Relaxed surfaces of Sc2TiO5 (Cmc21)

Miller indices refer to the conventional cell with roughly a = 3.9 Å, b = 10.2 Å, c = 10.3 Å. A slab's termination, or an adsorbate's site, needn't be the most stable one. Unless it was free, the lattice is the bulk crystal's, which may come from another functional.

A (010) slab with H added as an adsorbate (1 H, 40 O, 16 Sc and 8 Ti atoms, net moment 1 μB), relaxed in r2SCAN+U with the first 24 atoms held:
65
Lattice="7.6929 0 0 0 10.2471 0 0 0 24.2829" pbc="T T F"
O 3.842 8.474 6.245
O 7.688 8.475 6.246
O 3.841 5.293 6.357
O 7.688 5.294 6.358
Sc 3.841 10.08 7.207
Sc 7.688 10.08 7.21
Ti 3.842 4.047 7.531
Ti 7.688 4.049 7.532
Sc 3.841 7.066 7.499
Sc 7.688 7.068 7.501
O 1.919 0.088 7.749
O 5.764 0.088 7.748
O 1.919 3.833 7.888
O 5.765 3.833 7.888
O 3.842 2.03 7.98
O 7.688 2.03 7.983
O 1.918 7.113 8.478
O 5.764 7.113 8.477
Sc 1.919 1.896 8.832
Sc 5.764 1.896 8.832
O 3.842 5.212 9.004
O 7.688 5.21 9.008
O 3.841 8.887 8.976
O 7.687 8.885 8.976
Ti 1.918 8.898 9.489
Ti 5.764 8.899 9.483
Sc 1.918 5.211 9.638
Sc 5.766 5.233 9.628
O 1.922 0.443 10.249
O 5.765 0.438 10.25
O 1.911 3.235 10.491
O 5.766 3.214 10.564
O 5.767 8.34 11.224
O 1.914 8.377 11.233
O 1.919 5.623 11.523
O 5.787 5.537 11.577
Sc 1.933 0.077 12.154
Sc 5.757 0.057 12.152
Ti 1.929 3.718 12.277
Ti 5.745 3.742 12.288
O 3.846 0.037 12.791
O 7.69 0.067 12.801
O 3.922 3.708 12.883
Sc 1.934 6.991 12.916
O 7.615 3.715 12.961
Sc 5.752 7.004 12.954
O 5.777 1.896 13.315
O 1.915 1.888 13.375
O 0.001 7.111 13.817
O 3.841 7.14 13.789
O 1.91 8.931 13.933
O 5.78 8.922 13.923
Sc 7.688 1.855 14.14
O 1.915 5.209 14.092
O 5.767 5.27 14.156
Sc 3.847 1.906 14.296
Ti 0.005 9.144 14.273
Ti 3.84 9.135 14.266
Sc 7.688 5.015 14.521
Sc 3.841 4.917 14.584
O 7.683 0.195 15.413
O 3.858 0.128 15.452
O 3.829 3.308 15.579
O 0.004 3.306 15.655
H 0.123 3.023 16.564

A (010) slab with H added as an adsorbate (1 H, 40 O, 16 Sc and 8 Ti atoms, net moment 1 μB), relaxed in r2SCAN+U with the first 24 atoms held:
65
Lattice="7.6929 0 0 0 10.2471 0 0 0 24.2829" pbc="T T F"
O 3.842 8.474 6.245
O 7.688 8.475 6.246
O 3.841 5.293 6.357
O 7.688 5.294 6.358
Sc 3.841 10.08 7.207
Sc 7.688 10.08 7.21
Ti 3.842 4.047 7.531
Ti 7.688 4.049 7.532
Sc 3.841 7.066 7.499
Sc 7.688 7.068 7.501
O 1.919 0.088 7.749
O 5.764 0.088 7.748
O 1.919 3.833 7.888
O 5.765 3.833 7.888
O 3.842 2.03 7.98
O 7.688 2.03 7.983
O 1.918 7.113 8.478
O 5.764 7.113 8.477
Sc 1.919 1.896 8.832
Sc 5.764 1.896 8.832
O 3.842 5.212 9.004
O 7.688 5.21 9.008
O 3.841 8.887 8.976
O 7.687 8.885 8.976
Ti 1.918 8.92 9.5
Ti 5.764 8.92 9.5
Sc 1.918 5.254 9.613
Sc 5.765 5.254 9.613
O 1.918 0.452 10.251
O 5.762 0.452 10.251
O 1.921 3.242 10.546
O 5.765 3.243 10.545
O 1.913 8.361 11.228
O 5.771 8.361 11.228
O 1.915 5.579 11.535
O 5.764 5.58 11.534
Sc 1.895 0.088 12.179
Sc 5.789 0.087 12.179
Ti 1.936 3.782 12.265
Ti 5.749 3.783 12.265
O 3.842 0.071 12.791
O 7.688 0.185 12.788
O 3.842 3.784 12.785
O 7.688 3.79 12.825
Sc 1.918 7.033 12.943
Sc 5.765 7.032 12.943
O 1.948 2.009 13.274
O 5.736 2.01 13.273
O 7.688 7.049 13.819
O 3.841 7.133 13.794
O 1.923 8.927 13.93
O 5.761 8.927 13.928
O 1.922 5.196 14.038
O 5.762 5.195 14.039
Sc 7.688 1.856 14.146
Sc 3.842 1.927 14.273
Ti 3.842 9.162 14.264
Ti 7.689 9.128 14.373
Sc 7.689 5.028 14.482
Sc 3.842 4.954 14.558
O 3.841 0.178 15.432
O 7.684 0.441 15.421
O 3.84 3.347 15.533
O 7.691 3.398 15.638
H 0.01 3.023 16.52

A (010) slab with H added as an adsorbate (1 H, 40 O, 16 Sc and 8 Ti atoms, net moment 1 μB), relaxed in r2SCAN+U with the first 24 atoms held:
65
Lattice="7.6929 0 0 0 10.2471 0 0 0 24.2829" pbc="T T F"
O 3.842 8.474 6.245
O 7.688 8.475 6.246
O 3.841 5.293 6.357
O 7.688 5.294 6.358
Sc 3.841 10.08 7.207
Sc 7.688 10.08 7.21
Ti 3.842 4.047 7.531
Ti 7.688 4.049 7.532
Sc 3.841 7.066 7.499
Sc 7.688 7.068 7.501
O 1.919 0.088 7.749
O 5.764 0.088 7.748
O 1.919 3.833 7.888
O 5.765 3.833 7.888
O 3.842 2.03 7.98
O 7.688 2.03 7.983
O 1.918 7.113 8.478
O 5.764 7.113 8.477
Sc 1.919 1.896 8.832
Sc 5.764 1.896 8.832
O 3.842 5.212 9.004
O 7.688 5.21 9.008
O 3.841 8.887 8.976
O 7.687 8.885 8.976
Ti 1.918 8.926 9.499
Ti 5.764 8.926 9.499
Sc 1.917 5.259 9.612
Sc 5.766 5.259 9.611
O 1.918 0.453 10.253
O 5.761 0.453 10.252
O 1.919 3.242 10.55
O 5.763 3.243 10.551
O 1.926 8.36 11.222
O 5.758 8.36 11.223
O 1.888 5.581 11.534
O 5.798 5.579 11.534
Sc 1.961 0.08 12.188
Sc 5.722 0.081 12.187
Ti 1.942 3.792 12.264
Ti 5.743 3.793 12.264
O 3.842 0.155 12.792
O 7.688 0.162 12.791
O 3.841 3.8 12.768
O 7.687 3.776 12.859
Sc 1.935 7.048 12.94
Sc 5.747 7.048 12.94
O 1.908 2.024 13.294
O 5.776 2.026 13.295
O 3.841 7.126 13.743
O 7.688 7.094 13.814
O 1.854 8.935 13.905
O 5.833 8.935 13.904
O 1.91 5.209 14.037
O 5.767 5.211 14.04
Sc 7.688 1.903 14.109
Sc 3.84 1.923 14.307
Ti 7.689 9.207 14.272
Ti 3.843 9.176 14.392
Sc 3.838 4.979 14.543
Sc 7.685 5.061 14.481
O 7.691 0.298 15.389
O 3.842 0.319 15.488
O 3.837 3.398 15.54
O 7.687 3.372 15.621
H 0.028 3.049 16.523

A (010) slab with H added as an adsorbate (1 H, 40 O, 16 Sc and 8 Ti atoms, net moment 1 μB), relaxed in r2SCAN+U with the first 24 atoms held:
65
Lattice="7.6929 0 0 0 10.2471 0 0 0 24.2829" pbc="T T F"
O 3.842 8.474 6.245
O 7.688 8.475 6.246
O 3.841 5.293 6.357
O 7.688 5.294 6.358
Sc 3.841 10.08 7.207
Sc 7.688 10.08 7.21
Ti 3.842 4.047 7.531
Ti 7.688 4.049 7.532
Sc 3.841 7.066 7.499
Sc 7.688 7.068 7.501
O 1.919 0.088 7.749
O 5.764 0.088 7.748
O 1.919 3.833 7.888
O 5.765 3.833 7.888
O 3.842 2.03 7.98
O 7.688 2.03 7.983
O 1.918 7.113 8.478
O 5.764 7.113 8.477
Sc 1.919 1.896 8.832
Sc 5.764 1.896 8.832
O 3.842 5.212 9.004
O 7.688 5.21 9.008
O 3.841 8.887 8.976
O 7.687 8.885 8.976
Ti 1.918 8.943 9.472
Ti 5.764 8.944 9.465
Sc 1.917 5.3 9.594
Sc 5.765 5.298 9.594
O 1.922 0.546 10.288
O 5.763 0.533 10.28
O 1.916 3.294 10.578
O 5.764 3.287 10.576
O 5.762 8.444 11.308
O 1.914 8.452 11.329
O 1.9 5.631 11.547
O 5.775 5.63 11.545
Sc 1.927 0.119 12.148
Sc 5.749 0.114 12.147
Ti 1.935 3.856 12.259
Ti 5.74 3.852 12.257
O 3.839 0.153 12.847
O 7.684 0.181 12.846
O 3.837 3.837 12.809
O 7.683 3.831 12.882
Sc 1.929 7.133 12.926
Sc 5.746 7.129 12.923
O 1.907 2.07 13.324
O 5.766 2.068 13.317
O 3.839 7.234 13.797
O 7.682 7.201 13.819
O 1.9 9.013 14.027
O 5.775 9.013 14.01
Sc 7.683 1.972 14.119
O 1.911 5.299 14.076
O 5.763 5.302 14.074
Sc 3.838 2.013 14.283
Ti 3.839 9.252 14.316
Ti 7.684 9.268 14.324
Sc 7.683 5.136 14.491
Sc 3.837 5.037 14.56
O 7.681 0.356 15.431
O 3.842 0.276 15.476
O 3.844 3.431 15.549
O 7.677 3.437 15.625
H 7.658 3.122 16.531

A (010) slab with H added as an adsorbate (1 H, 40 O, 16 Sc and 8 Ti atoms, net moment 1 μB), relaxed in r2SCAN+U with the first 24 atoms held:
65
Lattice="7.6929 0 0 0 10.2471 0 0 0 24.2829" pbc="T T F"
O 3.842 8.474 6.245
O 7.688 8.475 6.246
O 3.841 5.293 6.357
O 7.688 5.294 6.358
Sc 3.841 10.08 7.207
Sc 7.688 10.08 7.21
Ti 3.842 4.047 7.531
Ti 7.688 4.049 7.532
Sc 3.841 7.066 7.499
Sc 7.688 7.068 7.501
O 1.919 0.088 7.749
O 5.764 0.088 7.748
O 1.919 3.833 7.888
O 5.765 3.833 7.888
O 3.842 2.03 7.98
O 7.688 2.03 7.983
O 1.918 7.113 8.478
O 5.764 7.113 8.477
Sc 1.919 1.896 8.832
Sc 5.764 1.896 8.832
O 3.842 5.212 9.004
O 7.688 5.21 9.008
O 3.841 8.887 8.976
O 7.687 8.885 8.976
Ti 1.917 8.923 9.503
Ti 5.765 8.922 9.503
Sc 1.919 5.256 9.606
Sc 5.764 5.257 9.606
O 1.898 0.452 10.26
O 5.783 0.453 10.26
O 1.927 3.244 10.54
O 5.757 3.244 10.54
O 1.915 8.36 11.227
O 5.769 8.359 11.226
O 1.926 5.58 11.526
O 5.755 5.58 11.527
Sc 1.898 0.079 12.194
Sc 5.785 0.079 12.194
Ti 1.934 3.792 12.256
Ti 5.749 3.792 12.255
O 3.841 0.098 12.787
O 3.841 3.782 12.787
O 7.688 3.764 12.783
O 7.688 0.109 12.866
Sc 1.939 7.024 12.942
Sc 5.744 7.024 12.942
O 1.931 2.007 13.268
O 5.752 2.007 13.267
O 3.841 7.119 13.781
O 7.688 7.16 13.766
O 1.965 8.923 13.929
O 5.717 8.922 13.927
O 1.912 5.213 14.033
O 5.771 5.214 14.034
Sc 7.688 1.99 14.132
Sc 3.841 1.941 14.261
Ti 3.842 9.176 14.268
Ti 7.688 9.06 14.353
Sc 7.688 4.944 14.555
Sc 3.841 4.96 14.552
O 3.841 0.202 15.437
O 7.689 0.337 15.546
O 7.688 3.318 15.495
O 3.841 3.352 15.524
H 7.691 0.592 16.47

A (010) slab with H added as an adsorbate (1 H, 40 O, 16 Sc and 8 Ti atoms, net moment 1 μB), relaxed in r2SCAN+U with the first 24 atoms held:
65
Lattice="7.6929 0 0 0 10.2471 0 0 0 24.2829" pbc="T T F"
O 3.842 8.474 6.245
O 7.688 8.475 6.246
O 3.841 5.293 6.357
O 7.688 5.294 6.358
Sc 3.841 10.08 7.207
Sc 7.688 10.08 7.21
Ti 3.842 4.047 7.531
Ti 7.688 4.049 7.532
Sc 3.841 7.066 7.499
Sc 7.688 7.068 7.501
O 1.919 0.088 7.749
O 5.764 0.088 7.748
O 1.919 3.833 7.888
O 5.765 3.833 7.888
O 3.842 2.03 7.98
O 7.688 2.03 7.983
O 1.918 7.113 8.478
O 5.764 7.113 8.477
Sc 1.919 1.896 8.832
Sc 5.764 1.896 8.832
O 3.842 5.212 9.004
O 7.688 5.21 9.008
O 3.841 8.887 8.976
O 7.687 8.885 8.976
Ti 1.918 8.925 9.499
Ti 5.764 8.925 9.499
Sc 1.918 5.26 9.612
Sc 5.765 5.26 9.612
O 1.917 0.452 10.252
O 5.764 0.452 10.252
O 1.919 3.244 10.551
O 5.766 3.244 10.55
O 1.914 8.358 11.221
O 5.77 8.358 11.221
O 1.914 5.582 11.536
O 5.767 5.582 11.536
Sc 1.901 0.08 12.187
Sc 5.781 0.079 12.187
Ti 1.938 3.794 12.264
Ti 5.746 3.794 12.263
O 3.841 0.129 12.789
O 7.688 0.175 12.797
O 3.842 3.788 12.787
O 7.688 3.789 12.839
Sc 1.928 7.05 12.946
Sc 5.755 7.05 12.946
O 1.927 2.025 13.291
O 5.756 2.025 13.291
O 3.841 7.124 13.786
O 7.688 7.094 13.792
O 1.961 8.938 13.897
O 5.721 8.937 13.897
O 1.918 5.208 14.041
O 5.766 5.209 14.042
Sc 7.688 1.892 14.124
Sc 3.842 1.937 14.277
Ti 3.841 9.185 14.259
Ti 7.687 9.201 14.419
Sc 7.688 5.062 14.475
Sc 3.842 4.97 14.554
O 3.84 0.205 15.433
O 7.687 0.42 15.441
O 3.843 3.365 15.536
O 7.688 3.405 15.623
H 7.685 3.038 16.508

A (010) slab with H added as an adsorbate (1 H, 40 O, 16 Sc and 8 Ti atoms, net moment 1 μB), relaxed in r2SCAN+U with the first 24 atoms held:
65
Lattice="7.6929 0 0 0 10.2471 0 0 0 24.2829" pbc="T T F"
O 3.842 8.474 6.245
O 7.688 8.475 6.246
O 3.841 5.293 6.357
O 7.688 5.294 6.358
Sc 3.841 10.08 7.207
Sc 7.688 10.08 7.21
Ti 3.842 4.047 7.531
Ti 7.688 4.049 7.532
Sc 3.841 7.066 7.499
Sc 7.688 7.068 7.501
O 1.919 0.088 7.749
O 5.764 0.088 7.748
O 1.919 3.833 7.888
O 5.765 3.833 7.888
O 3.842 2.03 7.98
O 7.688 2.03 7.983
O 1.918 7.113 8.478
O 5.764 7.113 8.477
Sc 1.919 1.896 8.832
Sc 5.764 1.896 8.832
O 3.842 5.212 9.004
O 7.688 5.21 9.008
O 3.841 8.887 8.976
O 7.687 8.885 8.976
Ti 1.917 8.895 9.488
Ti 5.764 8.899 9.484
Sc 1.918 5.204 9.642
Sc 5.766 5.235 9.626
O 1.918 0.441 10.25
O 5.767 0.438 10.25
O 1.914 3.236 10.489
O 5.76 3.213 10.562
O 5.765 8.338 11.223
O 1.915 8.374 11.234
O 1.907 5.62 11.526
O 5.784 5.536 11.576
Sc 1.93 0.076 12.153
Sc 5.756 0.056 12.153
Ti 1.925 3.719 12.281
Ti 5.74 3.739 12.285
O 3.844 0.034 12.79
O 7.689 0.065 12.803
O 3.917 3.707 12.882
Sc 1.932 6.989 12.916
O 7.613 3.711 12.96
Sc 5.751 7.003 12.955
O 5.774 1.893 13.314
O 1.913 1.889 13.378
O 0 7.108 13.817
O 3.839 7.14 13.788
O 1.907 8.93 13.935
O 5.778 8.919 13.923
Sc 7.686 1.854 14.143
O 1.914 5.206 14.094
O 5.765 5.274 14.16
Sc 3.846 1.903 14.296
Ti 0.002 9.142 14.275
Ti 3.837 9.134 14.264
Sc 7.686 5.013 14.52
Sc 3.841 4.916 14.584
O 7.677 0.194 15.416
O 3.855 0.126 15.452
O 3.836 3.308 15.578
O 7.681 3.305 15.657
H 0.036 3.018 16.57

A (010) slab (40 O, 16 Sc and 8 Ti atoms), relaxed in r2SCAN+U with the first 24 atoms held:
64
Lattice="7.6929 0 0 0 10.2471 0 0 0 24.2829" pbc="T T F"
O 3.842 8.474 6.245
O 7.688 8.475 6.246
O 3.841 5.293 6.357
O 7.688 5.294 6.358
Sc 3.841 10.08 7.207
Sc 7.688 10.08 7.21
Ti 3.842 4.047 7.531
Ti 7.688 4.049 7.532
Sc 3.841 7.066 7.499
Sc 7.688 7.068 7.501
O 1.919 0.088 7.749
O 5.764 0.088 7.748
O 1.919 3.833 7.888
O 5.765 3.833 7.888
O 3.842 2.03 7.98
O 7.688 2.03 7.983
O 1.918 7.113 8.478
O 5.764 7.113 8.477
Sc 1.919 1.896 8.832
Sc 5.764 1.896 8.832
O 3.842 5.212 9.004
O 7.688 5.21 9.008
O 3.841 8.887 8.976
O 7.687 8.885 8.976
Ti 1.918 8.908 9.499
Ti 5.763 8.908 9.499
Sc 1.919 5.244 9.618
Sc 5.764 5.244 9.618
O 1.917 0.454 10.246
O 5.764 0.454 10.245
O 1.92 3.238 10.559
O 5.764 3.238 10.559
O 1.918 8.363 11.223
O 5.765 8.363 11.223
O 1.919 5.577 11.537
O 5.763 5.577 11.537
Sc 1.918 0.12 12.164
Sc 5.764 0.12 12.164
Ti 1.918 3.784 12.283
Ti 5.764 3.784 12.283
O 3.841 0.086 12.775
O 7.688 0.089 12.778
O 3.841 3.761 12.807
O 7.688 3.762 12.806
Sc 1.918 7.018 12.95
Sc 5.764 7.018 12.95
O 1.918 1.989 13.304
O 5.764 1.989 13.304
O 3.841 7.154 13.799
O 7.688 7.153 13.803
O 1.918 8.956 13.895
O 5.764 8.956 13.895
O 1.918 5.21 14.033
O 5.764 5.21 14.033
Sc 3.841 1.943 14.282
Sc 7.688 1.941 14.283
Ti 3.841 9.171 14.251
Ti 7.688 9.17 14.251
Sc 3.841 4.957 14.572
Sc 7.688 4.956 14.573
O 3.841 0.169 15.424
O 7.687 0.169 15.426
O 7.689 3.35 15.536
O 3.842 3.35 15.536
